Relaxed structures: Fm-3m KF(100) on P63/mmc BN(0001)

6 cells of KF(100) on 15 of BN(0001), with [01-1] along [11-20]; the film is strained by +0.6% and −3.2% in the plane and +0.7% along its normal. The learned potential PET-MAD placed the film on the substrate, for up to three pairs of terminations. DFT then relaxed up to 6 Å on each side of the interface, with the rest of the substrate held and the rest of the film rigid, and the same atoms of each slab alone.

The interface (90 B, 42 F, 42 K and 90 N atoms), relaxed in r2SCAN+rVV10:
264
Lattice="-7.5069 0 0 3.7534 -10.8352 0 0 0 50.4" pbc="T T F"
N -2.486 -10.113 7.312
N 0.016 -10.113 7.312
N 2.519 -10.113 7.312
B -3.737 -9.39 7.312
B -1.235 -9.39 7.312
B 1.268 -9.39 7.312
N -3.737 -7.946 7.312
N -1.235 -7.946 7.312
N 1.268 -7.946 7.312
B -4.988 -7.223 7.312
B -2.486 -7.223 7.312
B 0.017 -7.223 7.312
N -4.988 -5.779 7.312
N -2.486 -5.779 7.312
N 0.016 -5.779 7.312
B -3.737 -5.056 7.312
B -1.235 -5.056 7.312
B 1.268 -5.056 7.312
N -6.239 -3.611 7.312
N -3.737 -3.611 7.312
N -1.235 -3.611 7.312
B -4.988 -2.889 7.312
B -2.486 -2.889 7.312
B 0.017 -2.889 7.312
N -4.988 -1.444 7.312
N -2.486 -1.444 7.312
N 0.016 -1.444 7.312
B -6.239 -0.722 7.312
B -3.737 -0.722 7.312
B -1.234 -0.722 7.312
B -2.512 -10.122 10.635
B -0.01 -10.122 10.635
B 2.493 -10.122 10.635
N -3.763 -9.4 10.635
N -1.261 -9.4 10.635
N 1.241 -9.4 10.635
B -3.763 -7.955 10.635
B -1.261 -7.955 10.635
B 1.242 -7.955 10.635
N -2.512 -7.233 10.635
N -0.01 -7.233 10.635
N 2.493 -7.233 10.635
B -5.014 -5.788 10.635
B -2.512 -5.788 10.635
B -0.01 -5.788 10.635
N -3.763 -5.066 10.635
N -1.261 -5.066 10.635
N 1.241 -5.066 10.635
B -3.763 -3.621 10.635
B -1.261 -3.621 10.635
B 1.242 -3.621 10.635
N -5.014 -2.898 10.635
N -2.512 -2.898 10.635
N -0.01 -2.898 10.635
B -5.014 -1.454 10.635
B -2.512 -1.454 10.635
B -0.01 -1.454 10.635
N -6.266 -0.732 10.635
N -3.763 -0.732 10.635
N -1.261 -0.732 10.635
N -2.502 -10.113 14.004
N 0 -10.113 14.004
N 2.502 -10.113 14.004
B -3.753 -9.39 14.004
B -1.251 -9.39 14.004
B 1.251 -9.39 14.004
N -3.753 -7.946 14.004
N -1.251 -7.946 14.004
N 1.251 -7.946 14.004
B -2.502 -7.223 14.004
B 0 -7.223 14.004
B 2.502 -7.223 14.004
N -5.005 -5.779 14.004
N -2.502 -5.779 14.004
N 0 -5.779 14.004
B -3.753 -5.056 14.004
B -1.251 -5.056 14.004
B 1.251 -5.056 14.004
N -3.753 -3.612 14.004
N -1.251 -3.612 14.004
N 1.251 -3.612 14.004
B -5.005 -2.889 14.004
B -2.502 -2.889 14.004
B 0 -2.889 14.004
N -5.005 -1.445 14.004
N -2.502 -1.445 14.004
N 0 -1.445 14.004
B -6.256 -0.722 14.004
B -3.753 -0.722 14.004
B -1.251 -0.722 14.004
B -2.502 -10.113 17.239
B 0 -10.113 17.239
B 2.502 -10.113 17.239
N -3.753 -9.39 17.239
N -1.251 -9.39 17.239
N 1.251 -9.39 17.239
B -3.753 -7.946 17.239
B -1.251 -7.946 17.239
B 1.251 -7.946 17.239
N -2.502 -7.223 17.239
N 0 -7.223 17.239
N 2.502 -7.223 17.239
B -5.005 -5.779 17.239
B -2.502 -5.779 17.239
B 0 -5.779 17.239
N -3.753 -5.056 17.239
N -1.251 -5.056 17.239
N 1.251 -5.056 17.239
B -3.753 -3.612 17.239
B -1.251 -3.612 17.239
B 1.251 -3.612 17.239
N -5.005 -2.889 17.239
N -2.502 -2.889 17.239
N 0 -2.889 17.239
B -5.005 -1.445 17.239
B -2.502 -1.445 17.239
B 0 -1.445 17.239
N -6.256 -0.722 17.239
N -3.753 -0.722 17.239
N -1.251 -0.722 17.239
N -2.497 -10.106 20.59
N 0.006 -10.107 20.59
N 2.508 -10.107 20.589
B -3.748 -9.384 20.59
B -1.245 -9.384 20.59
B 1.257 -9.384 20.59
N -3.748 -7.939 20.589
N -1.246 -7.939 20.591
N 1.257 -7.939 20.591
B -4.999 -7.217 20.589
B -2.497 -7.217 20.589
B 0.006 -7.217 20.591
N -4.999 -5.772 20.591
N -2.496 -5.772 20.591
N 0.006 -5.772 20.591
B -3.747 -5.05 20.591
B -1.245 -5.05 20.59
B 1.257 -5.05 20.59
N -6.25 -3.605 20.591
N -3.748 -3.605 20.591
N -1.245 -3.605 20.591
B -4.999 -2.883 20.591
B -2.497 -2.883 20.591
B 0.006 -2.883 20.591
N -4.999 -1.438 20.592
N -2.497 -1.438 20.592
N 0.006 -1.438 20.59
B -6.25 -0.716 20.59
B -3.748 -0.716 20.591
B -1.245 -0.716 20.59
B -2.509 -10.093 23.931
B 2.5 -10.093 23.93
N -3.758 -9.372 23.896
N -1.257 -9.372 23.938
N 1.248 -9.373 23.936
B -3.759 -7.93 23.924
B -1.255 -7.929 23.918
B 1.244 -7.929 23.918
N -2.507 -7.207 23.941
N -0.005 -7.207 23.923
N 2.496 -7.207 23.943
N -3.759 -5.037 23.942
B -3.758 -3.593 23.939
B -1.253 -3.593 23.918
B 1.244 -3.593 23.919
N -5.011 -2.872 23.932
N -2.505 -2.872 23.93
N -0.005 -2.873 23.891
B -5.008 -1.429 23.939
B -2.508 -1.429 23.939
B -0.004 -1.431 23.939
B -0.005 -10.094 23.959
B -5.008 -5.761 23.951
B -2.51 -5.761 23.952
B -0.005 -5.763 23.968
N -1.258 -5.038 23.965
N 1.247 -5.038 23.963
N -6.26 -0.705 23.956
N -3.758 -0.705 23.953
N -1.256 -0.705 23.956
F 0.028 -9.722 27.136
K -1.849 -7.917 27.117
K 1.906 -7.917 27.118
F -3.725 -6.115 27.147
F 0.028 -6.103 27.127
K -5.599 -4.301 27.115
K -1.851 -4.301 27.118
F 0.029 -2.491 27.148
K -5.598 -0.692 27.132
K -1.851 -0.691 27.132
F -3.725 -9.725 27.153
F -3.725 -2.499 27.152
K -3.723 -9.722 29.775
K 0.03 -9.722 29.77
F -1.845 -7.917 29.765
F 1.905 -7.917 29.765
K -3.724 -6.112 29.771
K 0.03 -6.11 29.764
F -5.601 -4.306 29.766
F -1.846 -4.306 29.767
K -3.724 -2.502 29.775
K 0.03 -2.499 29.773
F -5.599 -0.693 29.774
F -1.848 -0.693 29.774
F -3.723 -9.724 32.424
F 0.031 -9.724 32.424
K -1.846 -7.918 32.424
K 1.907 -7.918 32.424
F -3.723 -6.112 32.424
F 0.031 -6.112 32.424
K -5.599 -4.306 32.424
K -1.846 -4.306 32.424
F -3.723 -2.5 32.424
F 0.031 -2.5 32.424
K -5.599 -0.694 32.424
K -1.846 -0.694 32.424
K -3.723 -9.724 35.081
K 0.031 -9.724 35.081
F -1.846 -7.918 35.081
F 1.907 -7.918 35.081
K -3.723 -6.112 35.081
K 0.031 -6.112 35.081
F -5.599 -4.306 35.081
F -1.846 -4.306 35.081
K -3.723 -2.5 35.081
K 0.031 -2.5 35.081
F -5.599 -0.694 35.081
F -1.846 -0.694 35.081
F -3.723 -9.724 37.737
F 0.031 -9.724 37.737
K -1.846 -7.918 37.737
K 1.907 -7.918 37.737
F -3.723 -6.112 37.737
F 0.031 -6.112 37.737
K -5.599 -4.306 37.737
K -1.846 -4.306 37.737
F -3.723 -2.5 37.737
F 0.031 -2.5 37.737
K -5.599 -0.694 37.737
K -1.846 -0.694 37.737
K -3.714 -9.716 40.394
K 0.04 -9.716 40.394
F -1.841 -7.911 40.404
F 1.912 -7.911 40.404
K -3.714 -6.104 40.394
K 0.04 -6.104 40.394
F -5.595 -4.3 40.404
F -1.842 -4.3 40.404
K -3.714 -2.493 40.394
K 0.04 -2.493 40.394
F -5.595 -0.688 40.404
F -1.842 -0.688 40.404
F -3.723 -9.724 43.03
F 0.031 -9.724 43.03
F -3.723 -6.112 43.03
F 0.031 -6.112 43.03
F -3.723 -2.501 43.03
F 0.031 -2.501 43.03
K -1.846 -7.918 43.054
K 1.908 -7.918 43.054
K -5.599 -4.306 43.054
K -1.846 -4.306 43.054
K -5.599 -0.694 43.054
K -1.846 -0.694 43.054

The strained slab of Fm-3m KF(100) alone (42 F and 42 K atoms), relaxed in r2SCAN+rVV10:
84
Lattice="-7.5069 0 0 3.7534 -10.8352 0 0 0 30.24" pbc="T T F"
K -1.845 -7.913 7.143
K 1.911 -7.913 7.144
K -1.845 -4.302 7.147
K -5.597 -0.69 7.146
K -1.846 -0.69 7.148
F -3.718 -9.721 7.167
F 0.035 -9.718 7.168
F -3.72 -6.106 7.17
F 0.032 -6.11 7.169
K -5.6 -4.301 7.15
F -3.722 -2.497 7.169
F 0.031 -2.496 7.174
K -3.722 -9.725 9.81
K 0.03 -9.721 9.81
F -1.848 -7.914 9.802
F 1.909 -7.916 9.8
K -3.723 -6.112 9.814
K 0.03 -6.111 9.809
F -5.603 -4.303 9.808
F -1.845 -4.304 9.807
K -3.721 -2.502 9.811
K 0.031 -2.497 9.815
F -5.597 -0.694 9.803
F -1.849 -0.69 9.803
F -3.72 -9.725 12.467
F 0.033 -9.725 12.467
K -1.843 -7.919 12.467
K 1.91 -7.919 12.467
F -3.72 -6.113 12.467
F 0.033 -6.113 12.467
K -5.597 -4.307 12.467
K -1.843 -4.307 12.467
F -3.72 -2.501 12.467
F 0.033 -2.501 12.467
K -5.597 -0.696 12.467
K -1.843 -0.696 12.467
K -3.72 -9.725 15.124
K 0.033 -9.725 15.124
F -1.843 -7.919 15.124
F 1.91 -7.919 15.124
K -3.72 -6.113 15.124
K 0.033 -6.113 15.124
F -5.597 -4.307 15.124
F -1.843 -4.307 15.124
K -3.72 -2.501 15.124
K 0.033 -2.501 15.124
F -5.597 -0.696 15.124
F -1.843 -0.696 15.124
F -3.72 -9.725 17.78
F 0.033 -9.725 17.78
K -1.843 -7.919 17.78
K 1.91 -7.919 17.78
F -3.72 -6.113 17.78
F 0.033 -6.113 17.78
K -5.597 -4.307 17.78
K -1.843 -4.307 17.78
F -3.72 -2.501 17.78
F 0.033 -2.501 17.78
K -5.597 -0.696 17.78
K -1.843 -0.696 17.78
K -3.711 -9.717 20.437
K 0.042 -9.717 20.437
F -1.839 -7.913 20.447
F 1.914 -7.913 20.447
K -3.711 -6.105 20.437
K 0.042 -6.105 20.437
F -5.592 -4.301 20.447
F -1.839 -4.301 20.447
K -3.711 -2.494 20.437
K 0.042 -2.494 20.437
F -5.592 -0.689 20.447
F -1.839 -0.689 20.447
F -3.72 -9.726 23.073
F 0.033 -9.726 23.073
K -1.843 -7.919 23.097
K 1.91 -7.919 23.097
F -3.72 -6.114 23.073
F 0.033 -6.114 23.073
K -5.596 -4.307 23.097
K -1.843 -4.307 23.097
F -3.72 -2.502 23.073
F 0.033 -2.502 23.073
K -5.596 -0.696 23.097
K -1.843 -0.696 23.097
